Relaxed structures: Fm-3m LaP(100) on Fm-3m CaO(100)

5 cells of LaP(100) on 8 of CaO(100), with [031] along [001]; the film is strained by +0.2% and +0.2% in the plane and +0.3% along its normal. The learned potential PET-MAD placed the film on the substrate, for up to three pairs of terminations. DFT then relaxed up to 6 Å on each side of the interface, with the rest of the substrate held and the rest of the film rigid, and the same atoms of each slab alone.

The interface (64 Ca, 40 La, 64 O and 40 P atoms), relaxed in r2SCAN+rVV10:
208
Lattice="6.7783 6.7783 0 -6.7783 6.7783 0 0 0 56" pbc="T T F"
O -0.001 3.386 7.612
Ca -1.694 5.081 7.581
Ca 1.696 5.081 7.581
O -3.39 6.775 7.612
O -0.001 6.775 7.612
O 3.389 6.775 7.612
Ca -5.083 8.47 7.581
Ca -1.694 8.47 7.581
Ca 1.696 8.47 7.581
Ca 5.085 8.47 7.581
O -3.39 10.165 7.612
O -0.001 10.165 7.612
O 3.389 10.165 7.612
Ca -1.694 11.859 7.581
Ca 1.696 11.859 7.581
O -0.001 13.554 7.612
Ca -3.388 3.388 9.947
Ca 0.001 3.388 9.947
Ca -6.778 6.777 9.947
Ca -3.389 6.777 9.947
Ca 0.001 6.777 9.947
Ca 3.39 6.777 9.947
Ca -3.388 10.166 9.947
Ca 0.001 10.166 9.947
O -1.695 1.694 9.957
O 1.694 1.694 9.957
O -5.085 5.084 9.957
O -1.695 5.084 9.957
O 1.694 5.084 9.957
O 5.083 5.084 9.957
O -1.695 8.473 9.957
O 1.694 8.473 9.957
O 0 0 12.338
Ca -1.695 1.695 12.338
Ca 1.695 1.695 12.338
O -3.389 3.389 12.338
O 0 3.389 12.338
O 3.389 3.389 12.338
Ca -5.084 5.084 12.338
Ca -1.695 5.084 12.338
Ca 1.695 5.084 12.338
Ca 5.084 5.084 12.338
O -3.389 6.778 12.338
O 0 6.778 12.338
O 3.389 6.778 12.338
Ca -1.695 8.473 12.338
Ca 1.695 8.473 12.338
O 0 10.168 12.338
Ca 0 0 14.735
O -1.695 1.695 14.735
O 1.695 1.695 14.735
Ca -3.389 3.389 14.735
Ca 0 3.389 14.735
Ca 3.389 3.389 14.735
O -5.084 5.084 14.735
O -1.695 5.084 14.735
O 1.695 5.084 14.735
O 5.084 5.084 14.735
Ca -3.389 6.778 14.735
Ca 0 6.778 14.735
Ca 3.389 6.778 14.735
O -1.695 8.473 14.735
O 1.695 8.473 14.735
Ca 0 10.168 14.735
O 0 0 17.131
Ca -1.695 1.695 17.131
Ca 1.695 1.695 17.131
O -3.389 3.389 17.131
O 0 3.389 17.131
O 3.389 3.389 17.131
Ca -5.084 5.084 17.131
Ca -1.695 5.084 17.131
Ca 1.695 5.084 17.131
Ca 5.084 5.084 17.131
O -3.389 6.778 17.131
O 0 6.778 17.131
O 3.389 6.778 17.131
Ca -1.695 8.473 17.131
Ca 1.695 8.473 17.131
O 0 10.168 17.131
Ca 0 0 19.528
O -1.695 1.695 19.528
O 1.695 1.695 19.528
Ca -3.389 3.389 19.528
Ca 0 3.389 19.528
Ca 3.389 3.389 19.528
O -5.084 5.084 19.528
O -1.695 5.084 19.528
O 1.695 5.084 19.528
O 5.084 5.084 19.528
Ca -3.389 6.778 19.528
Ca 0 6.778 19.528
Ca 3.389 6.778 19.528
O -1.695 8.473 19.528
O 1.695 8.473 19.528
Ca 0 10.168 19.528
Ca -1.665 1.68 21.922
O 0.035 3.372 21.863
O 3.419 3.435 21.934
Ca -1.714 5.061 21.855
Ca 1.714 5.108 21.855
Ca 5.095 5.11 21.95
O -3.417 6.735 21.936
O -0.035 6.797 21.866
O 3.422 6.798 21.934
Ca -5.055 8.452 21.927
Ca -1.722 8.497 21.931
Ca 1.664 8.488 21.926
O 3.357 10.148 21.934
Ca 1.686 11.836 21.95
O -0.026 10.215 21.994
O 0.028 13.51 21.991
O -1.672 4.996 24.086
O 1.671 5.171 24.085
O -1.568 1.75 24.219
Ca 0.08 3.448 24.155
Ca -0.082 6.717 24.165
O 1.569 8.414 24.23
O -4.993 8.488 24.228
O -1.787 8.467 24.238
Ca -3.281 3.298 24.322
Ca 3.309 3.461 24.339
Ca -3.31 6.714 24.339
Ca 3.285 6.867 24.32
Ca 0.077 0.125 24.484
Ca -0.072 10.05 24.492
O 5.007 5.246 24.764
O 1.784 11.708 24.765
La 4.804 5.656 27.224
La 2.011 11.319 27.225
P 3.41 8.491 27.338
P 2.047 4.347 27.363
P -2 5.851 27.36
La -0.718 3.038 27.527
P -6.13 7.172 27.451
La 0.764 7.164 27.522
La -3.364 8.487 27.499
P -0.607 9.804 27.456
P -0.666 3.071 30.396
La 2.085 4.424 30.395
La -2.039 5.777 30.395
P 4.758 5.767 30.391
La -6.095 7.097 30.401
P 0.711 7.129 30.395
P -3.366 8.489 30.402
La 3.411 8.489 30.372
La -0.638 9.881 30.403
P 2.066 11.212 30.391
La -0.655 3.067 33.42
P 2.057 4.423 33.42
P -2.01 5.778 33.42
La 4.768 5.778 33.42
P -6.078 7.134 33.42
La 0.701 7.134 33.42
La -3.366 8.49 33.42
P 3.412 8.49 33.42
P -0.655 9.845 33.42
La 2.056 11.201 33.42
P -0.655 3.067 36.453
La 2.057 4.423 36.453
La -2.01 5.778 36.453
P 4.768 5.778 36.453
La -6.078 7.134 36.453
P 0.701 7.134 36.453
P -3.366 8.49 36.453
La 3.412 8.49 36.453
La -0.655 9.845 36.453
P 2.056 11.201 36.453
La -0.655 3.067 39.486
P 2.057 4.423 39.486
P -2.01 5.778 39.486
La 4.768 5.778 39.486
P -6.078 7.134 39.486
La 0.701 7.134 39.486
La -3.366 8.49 39.486
P 3.412 8.49 39.486
P -0.655 9.845 39.486
La 2.056 11.201 39.486
P -0.655 3.067 42.519
La 2.057 4.423 42.519
La -2.01 5.778 42.519
P 4.768 5.778 42.519
La -6.078 7.134 42.519
P 0.701 7.134 42.519
P -3.366 8.49 42.519
La 3.412 8.49 42.519
La -0.655 9.845 42.519
P 2.056 11.201 42.519
La -0.651 3.075 45.496
P 2.051 4.428 45.528
P -2.016 5.784 45.528
La 4.771 5.786 45.496
P -6.083 7.14 45.528
La 0.704 7.142 45.496
La -3.363 8.498 45.496
P 3.407 8.495 45.528
P -0.66 9.851 45.528
La 2.06 11.209 45.496
La 2.06 4.434 48.436
La -2.007 5.79 48.436
La -6.074 7.145 48.436
La 3.415 8.501 48.436
La -0.652 9.857 48.436
P -0.654 3.077 48.488
P 4.768 5.788 48.488
P 0.701 7.144 48.488
P -3.366 8.499 48.488
P 2.057 11.211 48.488

The strained slab of Fm-3m LaP(100) alone (40 La and 40 P atoms), relaxed in r2SCAN+rVV10:
80
Lattice="6.7783 6.7783 0 -6.7783 6.7783 0 0 0 34.56" pbc="T T F"
P 2.059 4.424 6.744
P -2.008 5.779 6.744
P -6.075 7.135 6.744
P 3.415 8.491 6.744
P -0.652 9.847 6.744
La -0.652 3.068 6.771
La 4.771 5.779 6.771
La 0.703 7.135 6.771
La -3.364 8.49 6.771
La 2.059 11.202 6.771
P -0.652 3.066 9.71
La 2.059 4.421 9.71
La -2.008 5.777 9.71
P 4.771 5.777 9.71
La -6.075 7.133 9.71
P 0.703 7.133 9.71
P -3.364 8.489 9.71
La 3.415 8.488 9.71
La -0.652 9.844 9.71
P 2.059 11.2 9.71
La -0.652 3.062 12.735
P 2.059 4.418 12.735
P -2.008 5.774 12.735
La 4.77 5.774 12.735
P -6.075 7.129 12.735
La 0.703 7.129 12.735
La -3.364 8.485 12.735
P 3.415 8.485 12.735
P -0.652 9.841 12.735
La 2.059 11.196 12.735
P -0.652 3.062 15.768
La 2.059 4.418 15.768
La -2.008 5.774 15.768
P 4.77 5.774 15.768
La -6.075 7.129 15.768
P 0.703 7.129 15.768
P -3.364 8.485 15.768
La 3.415 8.485 15.768
La -0.652 9.841 15.768
P 2.059 11.196 15.768
La -0.652 3.062 18.801
P 2.059 4.418 18.801
P -2.008 5.774 18.801
La 4.77 5.774 18.801
P -6.075 7.129 18.801
La 0.703 7.129 18.801
La -3.364 8.485 18.801
P 3.415 8.485 18.801
P -0.652 9.841 18.801
La 2.059 11.196 18.801
P -0.652 3.062 21.834
La 2.059 4.418 21.834
La -2.008 5.774 21.834
P 4.77 5.774 21.834
La -6.075 7.129 21.834
P 0.703 7.129 21.834
P -3.364 8.485 21.834
La 3.415 8.485 21.834
La -0.652 9.841 21.834
P 2.059 11.196 21.834
La -0.649 3.07 24.811
P 2.054 4.424 24.843
P -2.013 5.779 24.843
La 4.774 5.781 24.811
P -6.08 7.135 24.843
La 0.707 7.137 24.811
La -3.36 8.493 24.811
P 3.409 8.491 24.843
P -0.658 9.847 24.843
La 2.063 11.204 24.811
P -0.652 3.072 27.803
La 2.062 4.429 27.751
La -2.005 5.785 27.751
P 4.771 5.784 27.803
La -6.072 7.141 27.751
P 0.704 7.139 27.803
P -3.363 8.495 27.803
La 3.418 8.496 27.751
La -0.649 9.852 27.751
P 2.06 11.206 27.803
